Relaxed structures from a DFT study of these cases:
- a 2-atom Mn cluster on monolayer WSe2
- a single Mn adatom on monolayer WSe2
- a 3-atom Mn cluster on monolayer WSe2
- a 4-atom Mn cluster on monolayer WSe2
- a 5-atom Mn cluster on monolayer WSe2
- a 6-atom Mn cluster on monolayer WSe2

They can include metastable forms and reference structures, such as a clean host or a free molecule. Learned potentials proposed many of the starting structures, and made any amorphous part.

A slab (MnSe32W16, net moment 5 μB), relaxed in r2SCAN+rVV10:
49
Lattice="13.1976 0 0 6.5988 11.4295 0 0 0 21.8" pbc="T T F"
Se 1.648 0.953 1.991
Se 4.952 0.952 1.989
Se 8.258 0.958 2.008
Se 11.541 0.959 2.006
Se 3.3 3.808 2.004
Se 6.606 3.806 2.008
Se 9.9 3.801 2.006
Se 13.192 3.806 2.006
Se 4.951 6.668 2.003
Se 8.249 6.667 1.989
Se 11.547 6.666 1.991
Se 14.846 6.668 2.004
Se 6.599 9.525 1.989
Se 9.898 9.524 1.989
Se 13.199 9.527 1.989
Se 16.498 9.532 2.008
W 9.893 5.722 3.648
W 6.603 11.422 3.648
W 13.19 11.425 3.65
W 3.299 0 3.653
W 9.9 0.004 3.683
W 4.95 2.849 3.664
W 1.646 2.85 3.664
W 8.252 2.857 3.683
W 11.545 2.855 3.683
W 3.299 5.715 3.665
W 6.605 5.718 3.664
W 13.19 5.715 3.664
W 4.955 8.576 3.664
W 8.247 8.571 3.652
W 11.548 8.572 3.653
W 14.841 8.577 3.664
Se 1.653 0.943 5.322
Se 4.946 0.944 5.326
Se 3.3 3.806 5.324
Se 6.589 3.816 5.335
Se 13.208 3.816 5.337
Se 4.953 6.669 5.326
Se 8.251 6.677 5.328
Se 11.541 6.675 5.322
Se 14.844 6.669 5.324
Se 6.608 9.522 5.328
Se 9.898 9.524 5.314
Se 13.189 9.526 5.326
Se 16.497 9.513 5.334
Se 8.255 0.956 5.357
Se 11.544 0.956 5.359
Se 9.899 3.805 5.358
Mn 9.898 1.911 7.443

A slab (MnSe32W16, net moment 5 μB), relaxed in r2SCAN+rVV10:
49
Lattice="13.1976 0 0 6.5988 11.4295 0 0 0 21.8" pbc="T T F"
Se 4.958 0.948 1.992
Se 11.538 0.947 2
Se 1.65 0.952 1.993
Se 8.25 0.956 1.988
Se 3.3 3.82 1.992
Se 6.603 3.812 1.986
Se 9.899 3.812 1.986
Se 13.197 3.818 1.996
Se 4.953 6.667 1.988
Se 8.251 6.666 1.986
Se 11.551 6.669 1.995
Se 14.843 6.689 2.019
Se 6.589 9.519 2
Se 9.905 9.521 1.996
Se 13.214 9.511 2.019
Se 16.481 9.515 2.019
W -0.001 0 3.661
W 3.304 -0.001 3.658
W 6.614 0.011 3.657
W 9.879 0.008 3.666
W 1.651 2.861 3.658
W 4.953 2.859 3.651
W 8.251 2.863 3.653
W 11.544 2.862 3.656
W 3.316 5.722 3.657
W 6.605 5.714 3.654
W 9.896 5.714 3.655
W 13.184 5.717 3.671
W 4.946 8.552 3.666
W 8.25 8.567 3.656
W 11.543 8.559 3.671
W 14.85 8.574 3.712
Se 1.653 0.955 5.322
Se 4.95 0.96 5.32
Se 8.244 0.974 5.34
Se 11.548 0.959 5.321
Se 3.306 3.807 5.319
Se 6.602 3.811 5.317
Se 9.895 3.812 5.323
Se 13.194 3.798 5.326
Se 4.965 6.652 5.34
Se 8.249 6.663 5.323
Se 11.534 6.66 5.344
Se 6.605 9.521 5.321
Se 9.886 9.527 5.326
Se 14.836 6.627 5.365
Se 13.157 9.535 5.365
Se 16.535 9.547 5.371
Mn 14.812 8.552 7.227

A slab (MnSe32W16, net moment 5 μB), relaxed in r2SCAN+rVV10:
49
Lattice="13.1976 0 0 6.5988 11.4295 0 0 0 21.8" pbc="T T F"
Se 1.648 0.951 1.986
Se 4.949 0.963 2.001
Se 8.249 0.965 1.999
Se 11.551 0.951 1.986
Se 3.3 3.806 1.99
Se 6.598 3.831 2.022
Se 9.903 3.805 1.983
Se 13.199 3.807 1.986
Se 4.971 6.658 2.024
Se 8.226 6.659 2.022
Se 11.538 6.66 1.993
Se 14.855 6.662 1.991
Se 6.601 9.521 1.994
Se 9.891 9.52 1.997
Se 13.197 9.524 1.992
Se 16.503 9.522 1.993
W 0.001 0.001 3.655
W 3.293 0.002 3.657
W 6.599 -0.001 3.66
W 9.904 0.001 3.654
W 1.648 2.853 3.654
W 4.933 2.868 3.669
W 8.271 2.874 3.662
W 11.551 2.854 3.652
W 3.294 5.696 3.659
W 6.601 5.712 3.719
W 9.897 5.689 3.654
W 13.198 5.711 3.651
W 4.958 8.588 3.669
W 8.238 8.583 3.673
W 11.546 8.569 3.658
W 14.85 8.57 3.657
Se 4.944 0.946 5.321
Se 1.645 0.954 5.323
Se 8.255 0.951 5.318
Se 11.552 0.955 5.321
Se 3.279 3.803 5.341
Se 9.921 3.802 5.341
Se 13.198 3.807 5.316
Se 11.551 6.66 5.317
Se 14.838 6.664 5.321
Se 6.598 9.54 5.344
Se 9.907 9.534 5.326
Se 13.198 9.521 5.322
Se 16.488 9.536 5.325
Se 6.598 3.759 5.373
Se 4.912 6.701 5.36
Se 8.279 6.702 5.374
Mn 6.589 5.76 7.185

A slab (MnSe32W16, net moment 5 μB), relaxed in PBEsol:
49
Lattice="13.0828 0 0 6.5414 11.33 0 0 0 21.6103" pbc="T T F"
Se 6.542 3.777 1.949
Se 9.809 3.778 1.948
Se 13.083 3.782 1.95
Se 8.177 6.606 1.948
Se 11.445 6.608 1.939
Se 9.817 9.44 1.95
Se 1.638 0.946 1.957
Se 4.914 0.943 1.953
Se 8.177 0.943 1.954
Se 11.44 0.941 1.954
Se 3.274 3.784 1.953
Se 4.905 6.609 1.954
Se 14.716 6.631 1.986
Se 6.535 9.437 1.954
Se 13.101 9.429 1.986
Se 16.34 9.434 1.983
W 6.549 0.01 3.631
W 9.802 0.01 3.635
W 4.908 2.833 3.624
W 8.176 2.835 3.624
W 11.444 2.837 3.62
W 14.721 2.842 3.625
W 3.283 5.666 3.631
W 6.544 5.663 3.625
W 9.815 5.666 3.622
W 13.056 5.673 3.628
W 4.91 8.484 3.635
W 8.179 8.493 3.619
W 11.441 8.47 3.628
W 9.821 11.328 3.625
W 19.622 11.328 3.626
W 14.725 8.501 3.683
Se 1.639 0.946 5.293
Se 4.904 0.952 5.303
Se 8.172 0.957 5.315
Se 11.454 0.957 5.298
Se 3.276 3.771 5.303
Se 6.542 3.777 5.298
Se 9.811 3.78 5.296
Se 13.075 3.772 5.296
Se 4.915 6.598 5.315
Se 8.179 6.607 5.296
Se 11.44 6.605 5.322
Se 14.694 6.563 5.35
Se 6.556 9.44 5.298
Se 9.804 9.437 5.296
Se 13.031 9.444 5.35
Se 16.419 9.479 5.346
Mn 14.68 8.475 6.889

A slab (MnSe32W16, net moment 5 μB), relaxed in rev-vdW-DF2:
49
Lattice="13.2181 0 0 6.609 11.4472 0 0 0 21.8338" pbc="T T F"
Se 11.556 0.949 1.99
Se 1.651 0.954 1.986
Se 4.962 0.952 1.98
Se 8.266 0.955 1.979
Se 3.305 3.821 1.98
Se 6.611 3.816 1.975
Se 9.916 3.819 1.977
Se 13.218 3.823 1.986
Se 4.96 6.681 1.978
Se 8.265 6.678 1.977
Se 11.57 6.68 1.987
Se 14.867 6.7 2.009
Se 6.601 9.533 1.99
Se 9.92 9.534 1.986
Se 13.235 9.525 2.009
Se 16.504 9.529 2.006
W 6.62 0.011 3.659
W 9.897 0.004 3.672
W 1.654 2.866 3.665
W 4.96 2.864 3.658
W 8.264 2.867 3.658
W 11.562 2.866 3.663
W 3.32 5.728 3.659
W 6.615 5.723 3.657
W 9.912 5.723 3.662
W 13.207 5.726 3.677
W 4.952 8.569 3.672
W 8.263 8.58 3.664
W 11.562 8.574 3.678
W 14.873 8.587 3.717
W 9.918 11.446 3.664
W 19.825 11.446 3.668
Se 1.655 0.955 5.343
Se 4.958 0.961 5.343
Se 11.565 0.96 5.345
Se 3.312 3.814 5.343
Se 6.613 3.818 5.339
Se 9.91 3.818 5.345
Se 13.214 3.805 5.35
Se 8.261 6.673 5.345
Se 6.614 9.536 5.345
Se 9.902 9.541 5.35
Se 8.256 0.972 5.357
Se 14.865 6.638 5.385
Se 4.97 6.664 5.357
Se 11.554 6.671 5.365
Se 13.181 9.555 5.385
Se 16.556 9.559 5.397
Mn 14.811 8.551 7.244

A slab (Mn2Se32W16, net moment 10 μB), relaxed in r2SCAN+rVV10:
50
Lattice="13.1976 0 0 6.5988 11.4295 0 0 0 21.8" pbc="T T F"
Se 1.645 0.952 2.002
Se 4.947 0.953 2.005
Se 8.249 0.954 1.996
Se 11.551 0.957 1.989
Se 3.296 3.812 2.006
Se 6.598 3.813 2.003
Se 9.903 3.811 1.996
Se 13.2 3.809 2
Se 4.947 6.671 2.005
Se 8.246 6.662 1.988
Se 11.55 6.665 1.994
Se 14.85 6.666 2
Se 6.595 9.528 2.014
Se 9.905 9.528 1.989
Se 13.202 9.521 1.994
Se 16.497 9.521 1.995
W 8.27 8.557 3.647
W 16.509 11.427 3.65
W 13.182 0.02 3.667
W 4.947 2.859 3.668
W 8.252 2.861 3.661
W 11.549 2.858 3.661
W 14.843 2.857 3.668
W 6.603 5.719 3.666
W 9.896 5.716 3.658
W 13.195 5.716 3.662
W 16.494 5.716 3.671
W 11.55 8.57 3.657
W 14.844 8.567 3.663
W 18.127 8.572 3.67
W 9.893 11.423 3.664
W 13.199 11.422 3.661
Se 4.952 0.948 5.325
Se 1.65 0.954 5.342
Se 8.253 0.952 5.317
Se 3.298 3.808 5.335
Se 6.604 3.809 5.329
Se 9.899 3.815 5.327
Se 13.194 3.815 5.331
Se 4.949 6.664 5.344
Se 8.256 6.666 5.331
Se 11.546 6.667 5.323
Se 14.842 6.667 5.333
Se 6.615 9.517 5.34
Se 9.905 9.517 5.327
Se 13.194 9.522 5.327
Se 11.533 0.951 5.351
Se 16.489 9.539 5.351
Mn 18.143 8.916 7.444
Mn 19.47 11.205 7.492

A slab (Mn2Se32W16, net moment 10 μB), relaxed in r2SCAN+rVV10:
50
Lattice="13.1976 0 0 6.5988 11.4295 0 0 0 21.8" pbc="T T F"
Se 1.647 0.947 1.987
Se 11.554 0.949 1.993
Se 4.947 0.959 2.014
Se 8.256 0.958 1.987
Se 3.305 3.812 1.997
Se 6.593 3.81 2.009
Se 9.895 3.811 2.005
Se 13.197 3.812 1.995
Se 4.953 6.665 2.001
Se 8.245 6.668 2.005
Se 11.544 6.67 2.005
Se 14.852 6.667 1.995
Se 6.603 9.524 2
Se 9.896 9.529 2.007
Se 13.196 9.517 1.984
Se 16.499 9.523 1.991
W 1.656 2.845 3.647
W 13.221 11.409 3.642
W 3.274 0.008 3.667
W 4.938 2.874 3.675
W 8.244 2.85 3.666
W 11.549 2.85 3.66
W 6.595 5.716 3.671
W 9.894 5.716 3.67
W 13.202 5.719 3.662
W 16.497 5.72 3.662
W 8.245 8.572 3.669
W 11.555 8.578 3.666
W 14.845 8.573 3.655
W 18.144 8.574 3.66
W 6.599 11.427 3.663
W 16.499 11.427 3.654
Se 4.97 0.935 5.341
Se 8.255 0.941 5.324
Se 11.544 0.949 5.325
Se 9.902 3.805 5.327
Se 13.201 3.807 5.315
Se 4.945 6.676 5.332
Se 8.248 6.669 5.338
Se 11.552 6.667 5.328
Se 14.847 6.675 5.327
Se 6.593 9.524 5.331
Se 9.897 9.525 5.34
Se 13.207 9.523 5.331
Se 16.496 9.525 5.321
Se 1.643 0.969 5.354
Se 3.274 3.813 5.354
Se 6.605 3.815 5.352
Mn 4.72 2.721 7.338
Mn 3.377 0.439 7.474

A slab (Mn2Se32W16, net moment 10 μB), relaxed in r2SCAN+rVV10:
50
Lattice="13.1976 0 0 6.5988 11.4295 0 0 0 21.8" pbc="T T F"
Se 1.649 0.954 2.001
Se 4.95 0.954 2.003
Se 8.249 0.951 1.993
Se 11.547 0.951 1.993
Se 3.298 3.818 2.007
Se 6.599 3.808 1.988
Se 9.899 3.809 1.99
Se 13.198 3.811 1.992
Se 4.949 6.669 2.009
Se 8.25 6.668 1.988
Se 11.551 6.668 1.993
Se 14.851 6.67 2.01
Se 6.592 9.522 2.005
Se 9.899 9.524 2.004
Se 13.202 9.523 2.007
Se 16.498 9.52 2.008
W 6.613 5.703 3.649
W 3.298 0.001 3.665
W 6.602 0.003 3.666
W 9.897 0.007 3.653
W 13.194 0.002 3.663
W 4.954 2.862 3.664
W 8.247 2.858 3.654
W 11.547 2.857 3.655
W 14.842 2.859 3.664
W 9.897 5.715 3.654
W 13.189 5.708 3.654
W 16.495 5.719 3.678
W 8.245 8.565 3.663
W 11.548 8.566 3.666
W 14.849 8.571 3.68
W 18.142 8.572 3.679
Se 1.647 0.954 5.327
Se 4.951 0.956 5.326
Se 8.25 0.961 5.327
Se 11.546 0.959 5.323
Se 3.299 3.804 5.335
Se 6.607 3.806 5.328
Se 9.897 3.81 5.316
Se 13.191 3.807 5.326
Se 4.959 6.662 5.347
Se 8.254 6.661 5.324
Se 11.542 6.661 5.326
Se 6.606 9.529 5.335
Se 9.896 9.522 5.325
Se 13.191 9.529 5.335
Se 14.844 6.67 5.354
Se 16.493 9.527 5.355
Mn 16.658 7.523 7.321
Mn 4.192 7.038 9.762

A slab (Mn2Se32W16, net moment 10 μB), relaxed in r2SCAN+rVV10:
50
Lattice="13.1976 0 0 6.5988 11.4295 0 0 0 21.8" pbc="T T F"
Se 1.646 0.949 1.993
Se 11.549 0.948 1.992
Se 4.942 0.957 1.984
Se 8.252 0.955 2.012
Se 3.303 3.81 2.003
Se 6.605 3.811 2.006
Se 9.895 3.813 1.992
Se 13.197 3.809 1.994
Se 4.953 6.67 2.005
Se 8.245 6.665 2
Se 11.543 6.666 1.993
Se 14.85 6.671 2.003
Se 6.595 9.522 2
Se 9.896 9.523 1.989
Se 13.199 9.516 1.984
Se 16.501 9.529 2.006
W 13.17 11.414 3.642
W 9.921 0.003 3.67
W 4.954 2.85 3.665
W 1.648 2.851 3.66
W 8.263 2.876 3.67
W 11.538 2.852 3.651
W 3.303 5.717 3.668
W 6.601 5.716 3.672
W 9.896 5.719 3.662
W 13.192 5.716 3.66
W 4.952 8.573 3.672
W 8.252 8.574 3.661
W 11.546 8.573 3.655
W 14.843 8.58 3.665
W 6.601 11.425 3.662
W 9.898 11.427 3.655
Se 1.655 0.949 5.326
Se 4.943 0.944 5.328
Se 8.227 0.94 5.342
Se 3.297 3.806 5.327
Se 6.597 3.812 5.349
Se 13.195 3.809 5.318
Se 4.949 6.667 5.34
Se 8.252 6.674 5.334
Se 11.547 6.673 5.326
Se 14.843 6.667 5.327
Se 6.607 9.524 5.334
Se 9.9 9.525 5.324
Se 13.187 9.523 5.328
Se 16.498 9.521 5.349
Se 11.561 0.968 5.354
Se 9.918 3.814 5.354
Mn 9.849 0.338 7.397
Mn 8.52 2.643 7.4

A slab (Mn2Se32W16, net moment 10 μB), relaxed in r2SCAN+rVV10:
50
Lattice="13.1976 0 0 6.5988 11.4295 0 0 0 21.8" pbc="T T F"
Se 1.643 0.954 2.006
Se 4.945 0.952 2.003
Se 8.249 0.952 1.992
Se 11.55 0.956 1.99
Se 3.294 3.812 2.005
Se 6.596 3.813 2.002
Se 9.902 3.809 1.992
Se 13.201 3.807 2
Se 4.944 6.672 2.006
Se 8.247 6.66 1.984
Se 11.55 6.665 1.989
Se 14.851 6.664 2
Se 6.595 9.526 2.012
Se 9.905 9.528 1.984
Se 13.201 9.52 1.993
Se 16.496 9.521 1.992
W 8.277 8.559 3.643
W 13.182 0.018 3.67
W 4.946 2.859 3.667
W 8.255 2.858 3.659
W 11.55 2.861 3.662
W 14.845 2.859 3.673
W 6.602 5.722 3.665
W 9.901 5.716 3.655
W 13.195 5.716 3.661
W 16.495 5.716 3.673
W 11.548 8.57 3.655
W 14.845 8.568 3.661
W 18.125 8.575 3.671
W 9.895 11.421 3.665
W 13.2 11.424 3.66
W 16.508 11.426 3.651
Se 4.952 0.949 5.327
Se 1.652 0.954 5.347
Se 8.251 0.952 5.319
Se 3.299 3.809 5.34
Se 6.604 3.809 5.327
Se 9.899 3.816 5.325
Se 13.193 3.816 5.335
Se 8.259 6.667 5.327
Se 11.546 6.667 5.323
Se 14.839 6.667 5.335
Se 6.618 9.515 5.342
Se 9.904 9.516 5.33
Se 13.193 9.521 5.325
Se 11.529 0.954 5.355
Se 4.948 6.663 5.35
Se 16.484 9.541 5.354
Mn 18.164 8.893 7.393
Mn 19.488 11.203 7.431

A slab (Mn2Se32W16, net moment 10 μB), relaxed in r2SCAN+rVV10:
50
Lattice="13.1976 0 0 6.5988 11.4295 0 0 0 21.8" pbc="T T F"
Se 1.65 0.952 1.999
Se 4.95 0.954 2.003
Se 8.248 0.952 1.992
Se 11.548 0.952 1.991
Se 3.299 3.816 2.005
Se 6.599 3.805 1.986
Se 9.898 3.81 1.99
Se 13.198 3.809 1.991
Se 4.945 6.668 2.004
Se 8.253 6.669 1.985
Se 11.548 6.668 1.992
Se 14.852 6.673 2.008
Se 6.593 9.523 2.004
Se 9.897 9.524 2.003
Se 13.203 9.521 2.007
Se 16.494 9.518 2.007
W 6.615 5.705 3.643
W 3.299 0.001 3.666
W 6.604 0.002 3.666
W 9.899 0.009 3.652
W 13.195 0.003 3.663
W 4.954 2.864 3.665
W 8.247 2.858 3.656
W 11.548 2.858 3.656
W 14.844 2.858 3.664
W 9.897 5.715 3.656
W 13.19 5.709 3.652
W 16.495 5.718 3.677
W 8.245 8.565 3.664
W 11.549 8.567 3.666
W 14.849 8.572 3.684
W 18.143 8.572 3.675
Se 1.647 0.954 5.33
Se 4.951 0.956 5.328
Se 8.252 0.96 5.327
Se 11.546 0.959 5.326
Se 3.298 3.803 5.337
Se 6.606 3.813 5.327
Se 9.898 3.81 5.319
Se 13.191 3.808 5.326
Se 4.958 6.662 5.346
Se 8.249 6.659 5.327
Se 11.543 6.66 5.327
Se 6.603 9.529 5.336
Se 9.896 9.521 5.328
Se 13.189 9.529 5.339
Se 14.842 6.666 5.354
Se 16.496 9.529 5.354
Mn 16.659 7.52 7.317
Mn 4.252 6.99 9.751

A slab (Mn2Se32W16, net moment 10 μB), relaxed in PBEsol:
50
Lattice="13.0828 0 0 6.5414 11.33 0 0 0 21.6103" pbc="T T F"
Se 1.626 0.941 1.948
Se 11.449 0.936 1.948
Se 4.892 0.956 1.937
Se 9.806 3.782 1.948
Se 13.086 3.778 1.949
Se 11.44 6.603 1.948
Se 9.804 9.437 1.942
Se 13.086 9.423 1.937
Se 8.183 0.948 1.97
Se 3.281 3.781 1.966
Se 6.551 3.778 1.967
Se 4.917 6.615 1.983
Se 8.167 6.604 1.965
Se 14.727 6.616 1.966
Se 6.532 9.435 1.964
Se 16.36 9.45 1.967
W 9.839 0.001 3.64
W 1.636 2.827 3.624
W 4.917 2.827 3.636
W 11.437 2.827 3.608
W 8.191 2.856 3.639
W 3.275 5.667 3.643
W 9.807 5.669 3.63
W 13.079 5.668 3.624
W 8.18 8.499 3.63
W 11.441 8.495 3.615
W 14.719 8.51 3.636
W 6.543 11.324 3.63
W 9.807 11.325 3.614
W 13.044 11.308 3.594
W 6.551 5.657 3.654
W 17.986 8.51 3.654
Se 1.642 0.941 5.297
Se 4.893 0.93 5.296
Se 8.126 0.916 5.286
Se 11.471 0.969 5.334
Se 3.269 3.77 5.305
Se 9.845 3.784 5.334
Se 13.082 3.776 5.287
Se 4.907 6.61 5.322
Se 8.186 6.618 5.317
Se 11.448 6.617 5.297
Se 14.712 6.611 5.305
Se 6.554 9.445 5.317
Se 9.815 9.443 5.296
Se 13.064 9.438 5.296
Se 6.549 3.769 5.354
Se 16.35 9.451 5.355
Mn 9.759 0.365 7.157
Mn 8.472 2.597 7.165

A slab (Mn2Se32W16, net moment 10 μB), relaxed in rev-vdW-DF2:
50
Lattice="13.2181 0 0 6.609 11.4472 0 0 0 21.8338" pbc="T T F"
Se 11.568 0.948 1.979
Se 1.648 0.951 1.982
Se 4.949 0.96 1.974
Se 8.267 0.957 2.002
Se 3.311 3.817 1.994
Se 6.616 3.816 1.992
Se 9.909 3.821 1.979
Se 13.219 3.816 1.982
Se 4.963 6.681 2.002
Se 8.255 6.675 1.99
Se 11.561 6.675 1.982
Se 14.875 6.682 1.994
Se 6.604 9.535 1.99
Se 9.91 9.537 1.977
Se 13.22 9.529 1.974
Se 16.527 9.545 1.993
W 13.189 11.43 3.647
W 9.938 -0.001 3.676
W 1.652 2.857 3.665
W 4.964 2.856 3.671
W 8.273 2.883 3.675
W 11.555 2.856 3.651
W 3.307 5.725 3.676
W 6.615 5.72 3.682
W 9.909 5.729 3.667
W 13.214 5.726 3.665
W 8.264 8.587 3.666
W 11.562 8.585 3.659
W 14.869 8.595 3.671
W 18.175 8.593 3.682
W 6.611 11.441 3.667
W 9.911 11.444 3.659
Se 4.947 0.945 5.348
Se 8.232 0.938 5.348
Se 1.657 0.951 5.347
Se 13.215 3.814 5.338
Se 11.565 6.683 5.347
Se 9.914 9.54 5.346
Se 13.205 9.536 5.348
Se 11.582 0.969 5.375
Se 3.303 3.812 5.351
Se 6.611 3.813 5.381
Se 9.935 3.821 5.375
Se 4.958 6.678 5.361
Se 8.267 6.685 5.359
Se 14.866 6.678 5.351
Se 6.618 9.54 5.359
Se 16.521 9.542 5.382
Mn 9.895 0.399 7.388
Mn 8.602 2.641 7.392

A slab (Mn2Se32W16, net moment 10 μB), relaxed in PBEsol:
50
Lattice="13.0828 0 0 6.5414 11.33 0 0 0 21.6103" pbc="T T F"
Se 6.541 3.775 1.947
Se 9.812 3.777 1.949
Se 8.178 6.61 1.947
Se 1.635 0.945 1.959
Se 4.907 0.945 1.962
Se 8.178 0.943 1.952
Se 11.446 0.943 1.951
Se 3.27 3.784 1.964
Se 13.083 3.778 1.951
Se 4.901 6.612 1.969
Se 11.449 6.609 1.952
Se 14.724 6.616 1.966
Se 6.535 9.439 1.964
Se 9.812 9.44 1.962
Se 13.089 9.438 1.966
Se 16.351 9.433 1.965
W 3.27 0.001 3.633
W 6.548 0.002 3.633
W 9.813 0.005 3.62
W 13.079 0.003 3.631
W 4.911 2.839 3.632
W 8.175 2.833 3.622
W 11.447 2.833 3.623
W 14.714 2.835 3.631
W 6.556 5.656 3.617
W 9.811 5.666 3.622
W 13.078 5.661 3.62
W 16.349 5.668 3.647
W 8.174 8.49 3.631
W 11.449 8.491 3.633
W 17.983 8.501 3.647
W 14.722 8.496 3.652
Se 1.632 0.946 5.304
Se 4.908 0.947 5.302
Se 8.181 0.952 5.302
Se 11.446 0.951 5.302
Se 3.269 3.768 5.312
Se 6.549 3.776 5.304
Se 9.812 3.777 5.293
Se 13.076 3.774 5.302
Se 4.911 6.607 5.322
Se 8.182 6.603 5.303
Se 11.442 6.601 5.302
Se 14.717 6.613 5.337
Se 6.548 9.448 5.311
Se 9.811 9.438 5.302
Se 13.074 9.447 5.313
Se 16.351 9.438 5.339
Mn 16.475 7.472 7.227
Mn 4.184 6.933 9.569

A slab (Mn2Se32W16, net moment 10 μB), relaxed in rev-vdW-DF2:
50
Lattice="13.2181 0 0 6.609 11.4472 0 0 0 21.8338" pbc="T T F"
Se 1.652 0.954 1.99
Se 4.958 0.954 1.992
Se 8.262 0.952 1.981
Se 11.565 0.954 1.981
Se 3.303 3.822 1.994
Se 6.61 3.814 1.977
Se 9.914 3.815 1.98
Se 13.218 3.816 1.981
Se 4.953 6.68 1.999
Se 8.263 6.677 1.977
Se 11.568 6.677 1.981
Se 14.875 6.682 1.993
Se 6.603 9.537 1.994
Se 9.914 9.538 1.993
Se 13.222 9.537 1.995
Se 16.521 9.532 1.992
W 3.304 0.001 3.671
W 6.615 0.001 3.671
W 9.914 0.006 3.658
W 13.214 0.003 3.669
W 4.962 2.868 3.669
W 8.26 2.862 3.661
W 11.566 2.862 3.662
W 14.866 2.864 3.67
W 6.624 5.715 3.655
W 9.913 5.724 3.661
W 13.213 5.719 3.658
W 16.518 5.727 3.684
W 8.258 8.578 3.669
W 11.568 8.579 3.671
W 14.873 8.585 3.685
W 18.17 8.589 3.684
Se 4.96 0.957 5.349
Se 8.265 0.961 5.349
Se 11.563 0.96 5.349
Se 6.617 3.814 5.35
Se 9.913 3.816 5.34
Se 13.211 3.815 5.349
Se 8.267 6.671 5.349
Se 11.562 6.67 5.349
Se 9.912 9.535 5.348
Se 1.65 0.955 5.35
Se 3.304 3.808 5.357
Se 4.958 6.677 5.367
Se 14.869 6.683 5.379
Se 6.616 9.545 5.358
Se 13.212 9.543 5.359
Se 16.518 9.537 5.38
Mn 16.673 7.537 7.349
Mn 4.253 6.998 9.743

A slab (Mn3Se32W16, net moment 15 μB), relaxed in r2SCAN+rVV10:
51
Lattice="13.1976 0 0 6.5988 11.4295 0 0 0 21.8" pbc="T T F"
Se 1.65 0.959 2.002
Se 4.96 0.958 2.005
Se 8.251 0.952 1.999
Se 11.544 0.952 1.997
Se 3.301 3.812 1.997
Se 6.598 3.813 1.999
Se 9.895 3.809 1.995
Se 13.198 3.805 1.991
Se 4.954 6.664 1.996
Se 8.246 6.665 1.998
Se 11.542 6.67 1.992
Se 14.847 6.667 2.008
Se 6.597 9.523 1.993
Se 9.904 9.521 2.004
Se 13.202 9.524 1.997
Se 16.498 9.532 1.989
W 18.133 8.569 3.645
W 3.303 0.002 3.662
W 9.896 0.006 3.666
W 13.192 0.001 3.659
W 4.951 2.864 3.666
W 8.246 2.856 3.662
W 11.545 2.858 3.659
W 14.844 2.867 3.666
W 3.309 5.71 3.657
W 6.605 5.71 3.668
W 9.896 5.713 3.66
W 13.173 5.701 3.656
W 8.247 8.567 3.662
W 11.555 8.565 3.666
W 14.857 8.585 3.653
W 13.205 11.427 3.666
Se 1.649 0.951 5.325
Se 4.95 0.952 5.33
Se 8.249 0.958 5.335
Se 11.551 0.959 5.327
Se 3.299 3.81 5.344
Se 6.604 3.807 5.336
Se 9.897 3.809 5.325
Se 13.189 3.806 5.332
Se 8.255 6.667 5.33
Se 11.54 6.662 5.332
Se 6.594 9.522 5.321
Se 9.899 9.526 5.326
Se 13.206 9.522 5.342
Se 4.963 6.676 5.357
Se 14.818 6.652 5.354
Se 16.51 9.532 5.354
Mn 16.423 5.871 7.34
Mn 15.046 8.39 7.392
Mn 17.712 8.199 7.702

A slab (Mn3Se32W16, net moment 15 μB), relaxed in r2SCAN+rVV10:
51
Lattice="13.1976 0 0 6.5988 11.4295 0 0 0 21.8" pbc="T T F"
Se 1.644 0.958 1.998
Se 4.946 0.95 1.989
Se 8.252 0.952 1.99
Se 11.552 0.957 1.997
Se 3.292 3.809 1.996
Se 6.6 3.812 1.989
Se 9.897 3.809 2.008
Se 13.204 3.805 1.994
Se 4.953 6.668 2.005
Se 8.255 6.669 1.997
Se 11.547 6.675 1.994
Se 14.845 6.667 1.995
Se 6.609 9.53 2.009
Se 9.899 9.518 1.998
Se 13.194 9.518 1.996
Se 16.499 9.528 2.006
W 13.185 5.707 3.643
W 6.596 0 3.651
W 9.896 0.01 3.665
W 13.198 0.007 3.669
W 8.225 2.844 3.66
W 1.655 2.852 3.669
W 4.948 2.855 3.651
W 11.559 2.857 3.656
W 3.297 5.709 3.661
W 6.606 5.707 3.664
W 9.903 5.725 3.656
W 4.953 8.574 3.669
W 8.255 8.569 3.669
W 11.546 8.58 3.668
W 14.841 8.573 3.662
W 9.895 11.428 3.655
Se 1.66 0.947 5.335
Se 8.237 0.945 5.33
Se 4.948 0.952 5.317
Se 11.545 0.958 5.345
Se 3.312 3.807 5.327
Se 6.586 3.804 5.33
Se 4.951 6.664 5.327
Se 8.252 6.662 5.345
Se 14.841 6.662 5.322
Se 6.601 9.526 5.335
Se 9.899 9.536 5.334
Se 13.201 9.536 5.327
Se 16.496 9.528 5.328
Se 9.871 3.794 5.356
Se 13.211 3.816 5.359
Se 11.56 6.676 5.359
Mn 11.477 3.074 7.371
Mn 10.047 5.547 7.369
Mn 12.713 5.439 7.68
